Relaxed structures from a DFT study of interstitial H in amorphous InGaZnO4

They can include metastable forms and reference structures, such as a clean host or a free molecule. Learned potentials proposed many of the starting structures, and made any amorphous part.

A periodic cell (Ga24HIn24O96Zn24, charge +1), relaxed in HSE06:
169
Lattice="12.855 0 0 0 12.855 0 0 0 12.855" pbc="T T T"
O 5.552 7.479 0.206
O 11.266 8.676 0.334
O 8.265 7.449 0.407
O 0.81 7.687 0.368
In 2.793 7.896 0.445
O 2.955 9.964 0.625
O 0.825 3.985 0.944
Zn 4.744 10.793 0.87
In 7.976 11.605 0.908
Zn 7.907 3.328 1.063
Ga 6.721 8.675 1.098
Zn 11.217 10.481 1.095
O 0.199 11.072 1.055
Ga 5.887 0.751 1.155
Zn 0.705 0.414 1.41
In 11.683 4.209 1.357
In 5.196 5.791 1.416
Ga 10.284 1.117 1.46
O 11.109 6.099 1.528
Zn 2.491 3.151 1.553
O 9.858 2.958 1.655
Zn 12.342 7.506 1.726
O 4.419 1.719 1.801
Zn 9.364 6.735 1.888
O 8.107 9.728 1.901
O 6.675 4.503 2.018
O 3.488 6.911 2.091
O 6.182 12.016 2.057
O 2.26 12.233 2.124
O 7.056 1.883 2.193
O 11.859 0.78 2.344
O 5.401 9.445 2.266
O 9.142 12.814 2.334
O 3.799 4.301 2.641
O 1.655 1.882 2.825
In 1.356 10.508 2.772
O 10.623 10.57 3.014
In 5.536 3.051 3.096
O 6.146 6.874 3.08
O 0.284 8.577 3.169
In 3.316 0.682 3.284
O 8.937 5.337 3.417
O 9.915 7.915 3.38
Ga 9.112 9.542 3.393
O 11.738 3.878 3.516
Ga 3.01 5.702 3.455
Zn 4.643 8.155 3.539
Zn 8.033 0.894 3.65
Zn 9.713 3.538 3.679
O 1.236 6.058 3.693
O 2.727 9.332 3.79
In 6.142 10.839 3.75
Zn 11.109 12.305 3.825
Ga 7.145 5.606 3.917
In 12.828 2.075 3.961
Zn 11.755 9.415 4.191
Ga 1.664 7.873 4.313
O 0.041 11.14 4.397
O 4.307 12.039 4.42
O 4.424 2.001 4.595
Ga 0.022 4.972 4.562
O 8.725 2.339 4.774
O 3.474 6.946 4.779
O 7.929 9.884 4.752
O 11.436 0.988 4.949
O 6.373 4.157 4.851
In 9.921 6.55 4.937
O 6.988 12.585 4.917
O 5.301 9.419 5.098
Zn 3.595 10.395 5.187
O 0.905 3.533 5.278
O 11.883 6.171 5.453
O 7.831 6.721 5.473
In 5.249 0.481 5.825
O 10.903 8.873 5.816
H 12.735 0.794 5.895
Zn 4.743 3.593 5.864
O 9.942 11.833 5.978
O 0.81 0.537 6.138
O 1.238 8.135 6.082
Zn 8.079 11.458 6.066
Ga 0.609 11.578 6.088
In 6.864 8.509 6.163
Zn 10.363 0.945 6.54
In 7.707 2.888 6.484
O 3.38 4.705 6.456
O 9.658 5.025 6.483
O 2.256 10.923 6.46
Zn 12.325 7.741 6.67
Ga 10.677 10.405 6.827
Ga 1.825 3.789 6.894
In 3.859 6.725 6.888
O 5.686 2.265 6.979
Ga 8.119 5.786 7.184
O 5.874 6.944 7.228
Ga 2.051 9.299 7.253
O 8.606 1.208 7.397
O 12.367 10.852 7.413
Zn 11.398 5.211 7.502
O 3.878 8.99 7.507
O 7.089 10.296 7.462
O 11.729 1.766 7.695
O 0.581 4.846 7.723
O 4.642 12.649 7.66
O 2.422 2.304 7.826
Zn 0.78 1.2 8.077
O 7.446 4.285 8.051
O 11.538 7.047 8.205
O 8.319 7.311 8.166
In 5.096 10.7 8.217
O 9.74 9.976 8.318
In 4.33 1.843 8.592
O 2.846 6.746 8.686
O 1.278 9.124 8.854
Zn 6.597 7.174 9.048
Ga 8.546 1.092 9.203
Ga 11.388 2.652 9.216
In 10.02 8.006 9.161
Ga 8.238 10.628 9.198
O 11.192 4.466 9.329
O 1.021 12.487 9.296
In 1.164 5.85 9.421
In 12.681 10.491 9.568
O 6.905 1.657 9.849
In 3.164 8.553 9.772
O 6.498 11.221 9.832
Zn 2.771 11.999 9.787
O 4.738 3.458 9.922
O 3.851 10.501 9.882
O 8.953 12.27 9.945
O 9.796 2.146 9.98
O 0.061 2.097 10.132
In 6.805 3.796 10.094
O 5.373 8.159 10.142
O 4.062 0.655 10.323
O 8.282 9.184 10.438
O 11.3 9.054 10.519
O 6.622 5.865 10.581
O 1.92 4.406 10.724
O 11.79 12.01 10.81
Ga 11.195 5.49 10.858
O 12.699 6.56 10.868
In 6.062 0.037 10.983
Ga 0.286 0.398 10.963
O 9.771 6.662 10.973
Zn 6.323 9.572 10.995
Ga 3.594 3.94 11.286
O 0.911 9.715 11.319
Ga 5.06 6.718 11.42
O 3.247 7.298 11.412
Ga 10.116 12.341 11.422
Zn 9.756 2.808 11.794
Ga 12.615 8.27 11.776
O 1.979 12.358 11.754
In 0.635 3.222 11.874
Zn 8.152 5.964 11.87
O 8.101 3.921 11.993
In 9.561 8.787 12.049
Ga 3.298 0.772 12.086
O 11.352 4.036 12.056
O 4.59 5.073 12.326
O 2.943 2.533 12.4
O 10.104 0.984 12.498
O 0.298 1.278 12.603
Ga 1.536 10.78 12.64
O 9.69 10.982 12.647
O 7.208 0.433 12.657
O 4.681 12.64 12.745
O 6.483 10.182 12.755

A periodic cell (Ga24HIn24O96Zn24, charge -1), relaxed in r2SCAN:
169
Lattice="12.855 0 0 0 12.855 0 0 0 12.855" pbc="T T T"
O 5.464 7.532 0.168
O 8.268 7.425 0.423
O 0.851 7.695 0.381
In 2.851 7.933 0.418
O 11.278 8.646 0.377
O 2.959 9.997 0.616
Zn 4.76 10.799 0.876
In 7.968 11.545 0.94
O 0.826 3.997 0.989
O 0.226 11.025 1.03
Zn 11.254 10.46 1.145
Ga 5.877 0.744 1.167
Zn 8.002 3.359 1.191
Ga 6.689 8.565 1.235
In 5.146 5.779 1.343
Zn 0.691 0.437 1.458
Ga 10.299 1.026 1.487
In 11.681 4.137 1.474
Zn 2.437 3.083 1.601
O 11.158 6.066 1.55
O 9.898 2.863 1.74
Zn 12.38 7.479 1.744
O 4.391 1.7 1.83
Zn 9.389 6.679 1.876
O 6.634 4.516 1.958
O 8.068 9.674 1.989
O 3.48 6.913 2.1
O 6.217 12.036 2.11
O 2.293 12.259 2.053
O 7.036 1.898 2.17
O 5.324 9.486 2.262
O 11.838 0.576 2.356
O 9.1 12.785 2.397
O 3.75 4.28 2.579
O 6.304 7.034 2.806
In 1.428 10.524 2.755
O 1.583 1.852 2.911
O 10.61 10.528 3.024
In 5.51 3.051 3.111
O 0.316 8.596 3.15
In 3.283 0.664 3.339
O 8.907 5.216 3.276
Ga 2.971 5.662 3.431
O 9.936 7.819 3.415
Ga 9.145 9.452 3.438
Zn 4.643 8.115 3.508
O 11.797 3.789 3.604
Zn 7.903 0.863 3.656
Ga 7.131 5.625 3.725
O 1.192 6.054 3.673
In 6.143 10.812 3.787
Zn 10.946 12.342 3.839
Zn 9.957 3.04 3.891
O 2.763 9.343 3.86
Zn 11.825 9.473 4.201
Ga 1.685 7.87 4.295
O 0.036 11.218 4.332
In 0.088 1.886 4.372
O 4.28 11.992 4.417
O 4.41 1.975 4.645
Ga 0.041 4.931 4.588
O 10.948 1.351 4.716
O 8.335 2.462 4.7
O 6.097 4.403 4.688
In 9.867 6.273 4.834
O 3.476 6.882 4.756
O 8.003 9.912 4.803
O 5.396 9.208 5.024
O 6.958 12.567 4.979
O 1.012 3.584 5.348
Zn 3.734 10.294 5.334
O 7.815 6.689 5.365
O 11.806 6.04 5.524
O 10.95 8.954 5.811
In 5.16 0.415 5.925
O 0.915 0.658 5.898
Zn 4.755 3.587 5.866
O 10.043 11.885 5.905
O 1.149 8.081 6.033
Ga 0.668 11.729 5.988
Zn 8.149 11.505 6.08
In 7.01 8.52 6.192
O 2.243 10.917 6.435
H 5.221 11.078 6.406
Zn 10.472 0.924 6.546
O 9.499 4.892 6.511
In 7.785 2.882 6.617
O 3.455 4.707 6.599
Zn 12.239 7.698 6.621
Ga 10.773 10.47 6.826
In 3.931 6.739 6.902
O 5.742 2.271 6.973
Ga 1.846 3.875 6.993
Ga 7.938 5.816 7.129
Ga 1.948 9.282 7.175
O 6.001 6.889 7.27
O 8.692 1.157 7.432
O 3.77 8.87 7.372
O 12.445 11.009 7.368
Zn 11.318 5.192 7.516
O 7.345 10.296 7.527
O 11.776 1.819 7.648
Zn 0.805 1.169 7.849
O 0.546 4.895 7.77
O 4.377 0.019 7.852
O 2.379 2.372 7.902
O 7.398 4.315 8.128
O 8.38 7.37 8.065
O 11.539 7.019 8.209
In 5.157 10.821 8.153
O 9.958 10.07 8.406
In 4.325 1.995 8.623
O 2.913 6.697 8.739
O 1.192 9.05 8.79
Zn 6.73 7.283 9.103
Ga 8.583 1.076 9.248
Ga 11.431 2.652 9.217
In 10.059 8.029 9.166
Ga 8.316 10.627 9.182
O 1.047 12.572 9.219
O 11.142 4.461 9.346
In 1.163 5.92 9.452
In 12.698 10.515 9.531
Zn 2.886 12.214 9.483
In 3.153 8.603 9.683
O 3.798 10.573 9.703
O 6.504 11.245 9.823
O 6.946 1.688 9.867
O 9.854 2.116 10.008
O 4.751 3.551 9.954
O 8.973 12.254 9.992
O 5.394 8.232 10.095
O 0.063 2.135 10.171
In 6.83 3.836 10.16
O 4.087 0.764 10.404
O 8.305 9.162 10.403
O 6.659 5.939 10.607
O 11.315 9.057 10.571
O 1.891 4.431 10.755
O 11.836 12.024 10.8
Ga 0.346 0.423 10.936
Ga 11.176 5.473 10.895
O 12.675 6.558 10.911
In 6.054 0.063 10.99
O 9.757 6.66 10.976
Zn 6.347 9.61 11.018
Ga 3.555 3.944 11.307
O 0.954 9.698 11.274
Ga 5.043 6.771 11.357
O 3.232 7.355 11.352
Ga 10.162 12.312 11.45
O 1.975 12.368 11.695
Zn 9.768 2.783 11.825
Ga 12.634 8.282 11.803
In 0.606 3.238 11.917
Zn 8.164 5.955 11.928
O 8.131 3.928 12.042
Ga 3.279 0.757 12.124
O 11.324 4.033 12.112
In 9.567 8.771 12.073
O 4.575 5.113 12.273
O 2.925 2.538 12.438
O 10.093 0.955 12.519
O 0.289 1.271 12.627
Ga 1.545 10.802 12.593
O 7.211 0.402 12.672
O 9.715 10.955 12.679
O 6.526 10.134 12.797
O 4.668 12.609 12.781

A periodic cell (Ga24HIn24O96Zn24, charge -1), relaxed in HSE06:
169
Lattice="12.855 0 0 0 12.855 0 0 0 12.855" pbc="T T T"
O 5.485 7.53 0.157
O 0.841 7.66 0.345
O 8.289 7.44 0.403
In 2.823 7.938 0.382
O 11.274 8.642 0.367
O 2.964 9.984 0.595
Zn 4.759 10.795 0.866
In 7.955 11.53 0.948
O 0.794 3.953 0.997
Zn 11.25 10.457 1.144
O 0.235 11.003 1.062
Ga 5.882 0.739 1.185
Zn 7.994 3.382 1.211
Ga 6.681 8.571 1.236
In 5.122 5.798 1.321
Zn 0.68 0.425 1.483
Ga 10.265 1.01 1.461
In 11.664 4.137 1.478
Zn 2.414 3.063 1.615
O 11.173 6.059 1.618
O 9.902 2.853 1.739
Zn 12.401 7.476 1.734
O 4.383 1.681 1.84
O 6.584 4.523 1.925
Zn 9.406 6.721 1.869
O 8.069 9.662 1.988
O 3.454 6.92 2.056
O 6.212 12.032 2.123
O 2.289 12.243 2.087
O 7.011 1.919 2.182
O 11.797 0.523 2.296
O 5.324 9.5 2.265
O 9.062 12.791 2.37
O 3.713 4.29 2.561
O 6.266 7.044 2.784
In 1.418 10.528 2.793
O 1.588 1.821 2.946
O 10.596 10.526 3.024
In 5.472 3.074 3.081
O 0.323 8.605 3.148
O 8.852 5.266 3.219
In 3.301 0.644 3.345
Ga 2.936 5.682 3.388
O 9.931 7.829 3.447
Ga 9.132 9.454 3.446
Zn 4.618 8.133 3.498
Zn 7.892 0.876 3.649
O 11.819 3.762 3.601
Ga 7.096 5.649 3.696
O 1.164 6.06 3.669
In 6.12 10.817 3.797
Zn 11.021 12.328 3.829
Zn 10.035 2.93 3.9
O 2.75 9.353 3.88
Zn 11.812 9.466 4.187
Ga 1.678 7.875 4.306
In 0.161 1.899 4.449
O 0.027 11.228 4.356
O 4.293 12.003 4.456
O 4.416 1.988 4.627
O 6.089 4.411 4.642
Ga 0.022 4.934 4.58
O 11.043 1.312 4.728
O 8.399 2.44 4.719
O 3.443 6.88 4.724
In 9.819 6.228 4.802
O 7.983 9.917 4.799
O 5.397 9.206 5.017
O 6.964 12.566 4.974
O 1.002 3.615 5.379
O 7.796 6.709 5.354
Zn 3.735 10.287 5.379
O 11.746 5.995 5.521
O 10.943 8.994 5.807
In 5.213 0.473 5.893
O 0.957 0.641 5.938
Zn 4.784 3.607 5.855
O 10.045 11.894 5.943
O 1.085 8.077 6.021
Ga 0.667 11.722 6.017
Zn 8.158 11.501 6.068
In 6.996 8.536 6.193
O 2.217 10.883 6.447
H 5.208 11.001 6.433
O 9.43 4.864 6.484
Zn 10.494 0.921 6.559
In 7.836 2.931 6.617
O 3.458 4.712 6.57
Zn 12.17 7.681 6.583
Ga 10.78 10.481 6.846
In 3.923 6.721 6.878
O 5.783 2.325 6.956
Ga 1.861 3.899 7.013
Ga 7.907 5.839 7.114
O 5.987 6.894 7.247
Ga 1.896 9.251 7.173
O 3.697 8.792 7.321
O 8.723 1.218 7.443
O 12.448 11.006 7.401
Zn 11.309 5.194 7.515
O 7.363 10.322 7.539
O 11.809 1.821 7.652
O 4.507 0.073 7.804
O 0.573 4.92 7.8
Zn 0.844 1.171 7.881
O 2.406 2.396 7.915
O 7.394 4.343 8.139
O 8.353 7.387 8.055
O 11.462 7.023 8.171
In 5.213 10.933 8.175
O 9.963 10.064 8.415
In 4.345 1.988 8.614
O 2.964 6.64 8.754
O 1.216 9.05 8.824
Zn 6.705 7.253 9.088
Ga 8.595 1.094 9.248
Ga 11.441 2.646 9.214
In 10.029 8.031 9.162
Ga 8.333 10.639 9.184
O 11.137 4.449 9.327
O 1.055 12.572 9.251
In 1.219 5.901 9.485
In 3.217 8.571 9.605
O 3.833 10.544 9.65
In 12.689 10.495 9.551
Zn 2.847 12.133 9.655
O 6.97 1.7 9.891
O 6.522 11.278 9.851
O 9.87 2.12 10.006
O 4.761 3.512 9.977
O 8.99 12.267 9.973
O 5.412 8.233 10.094
O 0.051 2.131 10.195
In 6.829 3.844 10.153
O 4.096 0.738 10.396
O 8.316 9.184 10.411
O 6.645 5.931 10.606
O 11.302 9.042 10.562
O 1.892 4.411 10.787
O 11.831 12.019 10.803
Ga 0.338 0.415 10.94
Ga 11.184 5.476 10.86
O 12.677 6.561 10.867
In 6.07 0.093 11.007
O 9.763 6.657 10.955
Zn 6.366 9.618 11.012
Ga 3.564 3.93 11.317
O 3.245 7.396 11.33
O 0.903 9.724 11.302
Ga 5.042 6.783 11.354
Ga 10.157 12.313 11.446
O 2.008 12.343 11.7
Zn 9.769 2.802 11.813
Ga 12.621 8.275 11.788
In 0.596 3.226 11.927
Zn 8.167 5.964 11.91
O 8.129 3.936 12.037
Ga 3.291 0.761 12.128
O 11.331 4.055 12.105
In 9.572 8.778 12.066
O 4.548 5.137 12.261
O 10.094 0.964 12.496
O 2.95 2.532 12.45
O 0.357 1.251 12.623
Ga 1.538 10.796 12.618
O 7.209 0.391 12.692
O 9.707 10.961 12.677
O 6.522 10.133 12.8
O 4.68 12.623 12.784

A periodic cell (Ga24HIn24O96Zn24, charge -1), relaxed in r2SCAN:
169
Lattice="12.855 0 0 0 12.855 0 0 0 12.855" pbc="T T T"
O 5.503 7.501 0.199
O 8.23 7.341 0.437
O 0.844 7.776 0.441
O 11.279 8.692 0.371
In 2.852 7.887 0.498
O 3.046 9.963 0.567
Zn 4.786 10.771 0.88
In 7.964 11.586 0.87
O 0.847 4.019 0.973
O 0.267 10.98 0.984
Ga 5.832 0.735 1.132
Ga 6.75 8.632 1.087
Zn 11.256 10.55 1.078
Zn 7.984 3.298 1.154
Zn 0.69 0.445 1.447
Ga 10.271 1.035 1.434
In 5.258 5.778 1.425
In 11.698 4.171 1.47
Zn 2.438 3.107 1.626
O 11.134 6.096 1.587
O 9.901 2.872 1.717
O 8.264 9.636 1.684
O 4.346 1.663 1.844
Zn 12.338 7.528 1.763
Zn 9.334 6.631 1.94
O 6.683 4.437 2.039
O 6.132 11.981 2.015
O 2.284 12.232 2.049
O 3.564 6.897 2.13
O 11.793 0.462 2.219
O 7.002 1.843 2.154
O 5.474 9.395 2.284
O 9.058 12.786 2.324
O 3.772 4.258 2.654
In 1.373 10.525 2.768
O 1.536 1.843 2.89
O 10.643 10.548 2.961
In 5.481 2.978 3.117
O 6.26 6.812 3.093
O 0.293 8.61 3.194
Ga 9.12 9.543 3.294
In 3.22 0.641 3.353
O 8.996 5.146 3.393
O 9.757 7.849 3.449
Ga 3.046 5.69 3.472
Zn 7.953 0.868 3.629
O 11.849 3.827 3.595
Zn 4.778 8.088 3.59
O 1.27 6.089 3.657
Zn 9.945 3.211 3.843
O 2.768 9.335 3.79
In 6.097 10.886 3.769
Zn 11.002 12.359 3.808
Ga 7.187 5.43 3.913
Zn 11.792 9.52 4.19
Ga 1.694 7.886 4.305
O 0.003 11.288 4.312
In 0.11 1.971 4.417
O 7.948 10.175 4.521
O 4.254 11.959 4.457
Ga 0.062 5.014 4.562
O 11.011 1.34 4.654
O 4.282 1.977 4.653
O 8.469 2.389 4.704
O 6.215 4.077 4.822
O 3.535 6.928 4.788
In 9.888 6.38 4.922
O 6.888 12.69 4.966
O 5.431 9.342 5.102
Zn 3.661 10.255 5.297
O 1.035 3.671 5.358
O 11.907 6.252 5.391
O 7.801 6.329 5.544
O 11.089 9.007 5.846
In 5.1 0.446 5.89
O 0.933 0.715 5.907
Zn 4.635 3.603 5.874
O 10.002 11.909 5.869
Zn 8.106 11.573 6.008
Ga 0.583 11.8 5.989
O 1.299 8.075 6.092
In 7.091 8.482 6.104
O 2.165 10.979 6.346
H 8.795 8.535 6.414
Zn 10.413 0.999 6.467
In 7.58 2.782 6.483
O 9.839 4.92 6.567
O 3.457 4.796 6.674
Zn 12.347 7.753 6.66
Ga 10.712 10.506 6.818
In 3.894 6.88 6.926
O 5.581 2.247 7.002
Ga 1.872 3.901 7.009
Ga 1.972 9.394 7.198
Ga 8.274 5.625 7.274
O 5.899 7.148 7.285
O 3.826 9.138 7.308
O 8.625 1.149 7.361
O 12.351 11.142 7.389
O 7.168 10.531 7.482
O 11.738 1.855 7.624
Zn 11.471 5.251 7.586
O 0.59 4.914 7.812
O 4.498 12.626 7.751
Zn 0.766 1.204 7.852
O 2.398 2.356 7.87
O 7.457 4.163 8.074
In 5.135 10.663 8.21
O 11.63 7.096 8.258
O 9.852 10.05 8.366
O 8.439 6.959 8.481
In 4.297 1.904 8.642
O 2.814 6.926 8.72
O 1.16 9.189 8.769
Zn 6.631 7.181 9.074
Ga 8.545 1.104 9.173
Ga 11.392 2.698 9.191
In 10.062 8.036 9.203
Ga 8.249 10.666 9.156
O 1.035 12.613 9.216
O 11.207 4.513 9.417
In 1.179 5.949 9.493
In 12.628 10.56 9.512
Zn 2.803 12.105 9.592
O 6.887 1.641 9.816
O 3.79 10.542 9.822
O 9.781 2.193 9.939
In 2.955 8.678 9.92
O 6.479 11.187 9.879
O 8.953 12.292 9.931
O 4.741 3.498 9.971
In 6.827 3.782 10.132
O 5.338 8.169 10.135
O 0.016 2.159 10.162
O 4.042 0.698 10.341
O 8.321 9.193 10.417
O 6.605 5.856 10.623
O 11.347 9.104 10.565
O 1.93 4.433 10.739
O 11.826 12.053 10.793
Ga 0.33 0.451 10.922
In 6.034 0.028 10.971
Ga 11.208 5.513 10.966
O 12.718 6.585 10.976
Zn 6.346 9.529 10.987
O 9.81 6.704 11.094
O 1.06 9.648 11.246
Ga 3.587 3.945 11.339
Ga 5.028 6.729 11.401
O 3.195 7.271 11.428
Ga 10.132 12.353 11.39
O 1.973 12.343 11.674
Zn 9.774 2.816 11.783
Ga 12.636 8.319 11.826
In 0.619 3.259 11.899
Zn 8.161 5.932 11.876
O 8.118 3.9 12.028
Ga 3.25 0.765 12.095
O 11.339 4.042 12.143
In 9.531 8.78 12.134
O 2.935 2.536 12.434
O 4.576 5.091 12.363
O 10.082 0.996 12.457
O 7.189 0.428 12.642
O 0.351 1.288 12.603
Ga 1.61 10.769 12.591
O 9.726 11.009 12.617
O 6.485 10.16 12.738
O 4.65 12.635 12.73

A periodic cell (Ga24HIn24O96Zn24, charge -1), relaxed in HSE06:
169
Lattice="12.855 0 0 0 12.855 0 0 0 12.855" pbc="T T T"
O 5.55 7.48 0.197
O 8.256 7.361 0.418
O 0.836 7.733 0.408
O 11.278 8.692 0.354
In 2.827 7.888 0.464
O 3.043 9.95 0.553
Zn 4.784 10.762 0.87
In 7.959 11.587 0.867
O 0.82 3.995 0.976
O 0.269 10.957 1.018
Ga 5.83 0.724 1.148
Zn 7.959 3.293 1.135
Ga 6.761 8.652 1.063
Zn 11.248 10.552 1.08
Ga 10.245 1.033 1.425
In 5.258 5.786 1.425
Zn 0.675 0.451 1.464
In 11.683 4.177 1.466
Zn 2.412 3.109 1.649
O 11.137 6.094 1.628
O 9.895 2.875 1.702
Zn 12.348 7.53 1.747
O 8.255 9.652 1.683
O 4.342 1.652 1.855
Zn 9.34 6.654 1.94
O 6.658 4.431 2.022
O 6.126 11.969 2.014
O 3.553 6.898 2.086
O 2.263 12.23 2.079
O 11.759 0.414 2.169
O 6.982 1.849 2.165
O 5.491 9.388 2.282
O 9.028 12.797 2.308
O 3.751 4.262 2.662
In 1.35 10.533 2.794
O 1.525 1.834 2.926
O 10.631 10.545 2.967
In 5.459 2.987 3.101
O 6.214 6.769 3.127
O 0.285 8.609 3.198
In 3.22 0.641 3.348
Ga 9.1 9.559 3.295
O 8.978 5.154 3.399
Ga 3.039 5.715 3.444
O 9.711 7.86 3.463
Zn 7.95 0.884 3.635
O 11.845 3.819 3.584
Zn 4.775 8.095 3.579
O 1.269 6.091 3.662
Zn 9.924 3.254 3.825
O 2.745 9.34 3.783
In 6.091 10.888 3.764
Zn 11.039 12.355 3.799
Ga 7.176 5.418 3.933
Zn 11.775 9.513 4.186
Ga 1.681 7.891 4.311
O 0 11.276 4.34
O 4.263 11.972 4.448
In 0.125 1.977 4.468
Ga 0.039 5.021 4.54
O 7.928 10.198 4.506
O 4.282 1.969 4.644
O 11.056 1.307 4.657
O 8.511 2.378 4.739
O 6.223 4.042 4.807
O 3.517 6.946 4.769
In 9.87 6.393 4.921
O 6.887 12.698 4.973
O 5.413 9.353 5.105
O 11.892 6.279 5.336
Zn 3.648 10.274 5.266
O 0.982 3.689 5.39
O 7.797 6.305 5.558
O 11.071 9.021 5.843
In 5.11 0.459 5.873
O 0.939 0.693 5.932
Zn 4.639 3.591 5.865
O 10 11.905 5.914
Zn 8.104 11.559 6.004
Ga 0.588 11.782 6.013
O 1.3 8.085 6.101
In 7.053 8.469 6.111
O 2.173 10.957 6.343
H 8.753 8.55 6.37
Zn 10.415 1.001 6.464
In 7.574 2.763 6.491
O 3.442 4.798 6.615
O 9.87 4.949 6.562
Zn 12.329 7.753 6.628
Ga 10.722 10.505 6.839
In 3.885 6.865 6.892
O 5.577 2.25 7.009
Ga 1.866 3.926 7.013
Ga 1.981 9.389 7.214
Ga 8.304 5.611 7.277
O 5.871 7.139 7.264
O 8.631 1.169 7.377
O 3.832 9.129 7.384
O 12.379 11.089 7.417
O 7.15 10.537 7.494
O 11.75 1.852 7.632
Zn 11.488 5.271 7.609
O 4.513 12.648 7.722
O 0.615 4.948 7.845
Zn 0.78 1.201 7.87
O 2.398 2.383 7.873
O 7.478 4.152 8.069
O 11.593 7.126 8.226
In 5.144 10.716 8.21
O 9.82 10.033 8.349
O 8.427 6.962 8.465
In 4.278 1.893 8.638
O 2.863 6.867 8.706
O 1.246 9.201 8.821
Zn 6.613 7.141 9.048
Ga 8.559 1.107 9.182
Ga 11.4 2.692 9.192
In 10.043 8.041 9.183
Ga 8.25 10.677 9.155
O 1.053 12.613 9.24
O 11.203 4.502 9.411
In 1.239 5.941 9.529
In 12.662 10.535 9.55
Zn 2.796 12.069 9.681
O 6.911 1.645 9.841
In 3.109 8.639 9.821
O 3.843 10.541 9.843
O 9.797 2.189 9.94
O 6.493 11.223 9.883
O 8.973 12.294 9.922
O 4.745 3.471 9.979
In 6.825 3.772 10.123
O 5.369 8.156 10.139
O 0.012 2.159 10.179
O 4.051 0.698 10.343
O 8.324 9.209 10.42
O 11.329 9.094 10.544
O 6.6 5.834 10.611
O 1.94 4.426 10.774
O 11.828 12.055 10.786
Ga 0.328 0.448 10.926
Ga 11.22 5.518 10.942
O 12.723 6.594 10.935
In 6.038 0.047 10.982
Zn 6.361 9.552 10.967
O 9.819 6.701 11.072
O 0.981 9.696 11.282
Ga 3.603 3.931 11.353
Ga 5.048 6.722 11.412
O 3.224 7.303 11.405
Ga 10.138 12.352 11.388
O 1.988 12.338 11.695
Zn 9.783 2.825 11.776
Ga 12.627 8.321 11.811
In 0.616 3.253 11.907
Zn 8.169 5.938 11.856
O 8.117 3.9 12.014
Ga 3.256 0.77 12.101
O 11.348 4.061 12.138
In 9.549 8.784 12.106
O 10.077 0.998 12.449
O 2.953 2.534 12.449
O 4.573 5.1 12.363
O 0.39 1.284 12.6
Ga 1.599 10.77 12.614
O 9.721 11.011 12.613
O 7.18 0.421 12.654
O 6.478 10.164 12.73
O 4.656 12.648 12.731
